Relaxed surfaces of Y3TeC (Cmcm)

Miller indices refer to the conventional cell with roughly a = 3.8 Å, b = 12.6 Å, c = 9.7 Å. A slab's termination, or an adsorbate's site, needn't be the most stable one. Unless it was free, the lattice is the bulk crystal's, which may come from another functional.

A (010) slab (4 C, 4 Te and 12 Y atoms, net moment 3.1 μB), relaxed in r2SCAN with the first 9 atoms held:
20
Lattice="3.8478 0 0 0 9.6466 0 0 0 26.3931" pbc="T T F"
C 0 0 10.86
C 0 4.823 10.86
Y 0 7.235 11.51
Y 1.924 0.456 12.406
Y 1.924 4.367 12.406
Te 1.924 7.235 13.987
Te 0 2.412 14.071
Y 0 5.279 15.651
Y 0 9.191 15.651
Te 1.924 2.412 7.925
Te 0 7.235 7.991
Y 1.924 5.231 9.236
Y 1.924 9.239 9.236
Y 0 2.412 10.261
Y 1.924 2.412 16.556
C 1.924 4.854 17.261
C 1.924 9.616 17.261
Y 1.924 7.235 17.868
Y 0 0.509 18.71
Y 0 4.314 18.71

A (010) slab (8 C, 8 Te and 24 Y atoms, net moment 3 μB), relaxed in r2SCAN:
40
Lattice="7.6956 0 0 0 9.6466 0 0 0 28.0574" pbc="T T F"
Te 1.929 2.412 7.881
Te 0.033 7.235 7.872
Y 1.893 5.228 9.318
Y 1.893 9.242 9.318
Y 5.785 5.305 9.371
Y 5.785 9.165 9.371
Y 0.021 2.412 10.342
Y 3.812 2.412 10.337
C 3.851 0.004 10.819
C 7.693 0.022 10.839
C 3.851 4.819 10.819
C 7.693 4.802 10.839
Y 3.868 7.235 11.511
Y 7.672 7.235 11.505
Y 1.914 0.43 12.457
Y 5.767 0.425 12.463
Y 1.914 4.394 12.457
Y 5.767 4.398 12.463
Te 1.923 7.235 13.985
Te 5.782 7.235 14.007
Te 0.001 2.412 14.072
Te 3.837 2.412 14.051
Y 3.853 5.248 15.595
Y 0.009 5.253 15.601
Y 0.009 9.217 15.601
Y 3.853 9.221 15.595
Y 5.751 2.412 16.546
Y 1.948 2.412 16.553
C 1.926 4.845 17.218
C 5.768 4.828 17.238
C 1.926 9.625 17.218
C 5.768 9.642 17.238
Y 1.903 7.235 17.716
Y 5.808 7.235 17.72
Y 0.031 0.405 18.739
Y 3.834 0.481 18.687
Y 3.834 4.342 18.687
Y 0.031 4.418 18.739
Te 1.891 2.412 20.185
Te 7.691 7.235 20.176

A (011) slab (6 C, 6 Te and 18 Y atoms, net moment 2.9 μB), relaxed in r2SCAN:
30
Lattice="3.8478 0 0 0 15.927 0 0 0 26.0266" pbc="T T F"
Y 0 14.95 7.834
Y 1.924 12.151 8.016
Y 0 3.588 8.616
Te 1.924 1.087 9.154
C 1.924 5.04 9.19
Te 1.924 9.107 9.198
C 0 13.061 9.175
Y 0 6.611 9.571
Y 1.924 14.045 10.617
Y 0 11.045 10.747
Y 1.924 4.044 11.415
Y 0 1.17 11.696
Y 1.924 8.593 12.407
Te 0 6.088 12.854
C 1.924 2.121 13.013
C 0 10.084 13.013
Te 0 14.08 13.173
Y 1.924 11.575 13.62
Y 0 3.072 14.331
Y 1.924 0.198 14.611
Y 0 9.123 15.28
Y 1.924 6.123 15.41
Y 0 13.557 16.455
Te 1.924 11.061 16.828
C 1.924 15.128 16.836
Te 1.924 3.155 16.872
C 0 7.107 16.852
Y 0 0.654 17.411
Y 1.924 8.017 18.01
Y 0 5.219 18.193

A (021) slab (4 C, 4 Te and 12 Y atoms, net moment 2 μB), relaxed in r2SCAN with the first 6 atoms held:
20
Lattice="3.8478 0 0 1.9239 11.5416 0 0 0 26.146" pbc="T T F"
C 3.848 6.958 11.841
Y 1.924 2.459 12.946
Y 1.924 8.188 12.883
Te 3.848 10.736 13.2
Y 3.848 5.299 13.708
C 3.848 2.927 14.489
Y 1.924 10.559 7.771
Y 1.924 1.704 8.535
C 3.848 11.034 9.215
Y 3.848 8.622 9.959
Te 3.848 3.162 10.513
Y 1.924 5.733 10.799
Y 1.924 11.484 10.831
Y 3.848 0.564 15.328
Te 1.924 6.591 15.761
Y 1.924 3.389 16.083
Y 3.848 9.055 16.112
C 1.924 10.352 17.015
Y 3.848 11.525 18.096
Te 3.848 2.363 18.277

A (041) slab (8 C, 8 Te and 24 Y atoms, net moment 3.5 μB), relaxed in r2SCAN with the first 20 atoms held:
40
Lattice="3.8478 0 0 1.9239 20.3071 0 0 0 29.7441" pbc="T T F"
Y 3.848 11.031 12.136
Y 1.924 14.035 12.093
C 3.848 8.537 12.271
Y 1.924 3.039 12.45
Y 3.848 6.043 12.406
Te 3.848 16.412 13.064
Y 3.848 19.63 13.67
C 3.848 3.955 13.776
Y 1.924 8.586 13.882
Te 1.924 11.804 14.489
Y 3.848 1.866 15.146
Y 1.924 4.87 15.103
C 1.924 19.679 15.281
Y 1.924 17.185 15.417
Y 3.848 14.181 15.46
Te 3.848 7.248 16.074
Y 3.848 10.465 16.68
C 1.924 15.097 16.786
Y 3.848 19.729 16.893
Te 1.924 2.639 17.499
Y 1.924 17.728 7.787
Te 3.848 9.957 8.765
C 3.848 17.783 9.259
Y 3.848 20.097 9.257
Y 1.924 12.241 9.418
Y 3.848 15.284 9.447
Y 1.924 8.517 10.655
C 3.848 13.216 10.727
Y 1.924 17.81 10.994
Te 3.848 0.671 11.534
Y 1.924 13.015 18.123
Y 3.848 15.996 18.123
C 1.924 10.578 18.273
Y 3.848 4.909 18.473
Y 1.924 8.049 18.487
Te 1.924 18.277 18.785
C 1.924 5.938 19.672
Y 3.848 10.578 19.925
Y 3.848 6.805 21.018
Te 1.924 9.053 21.796
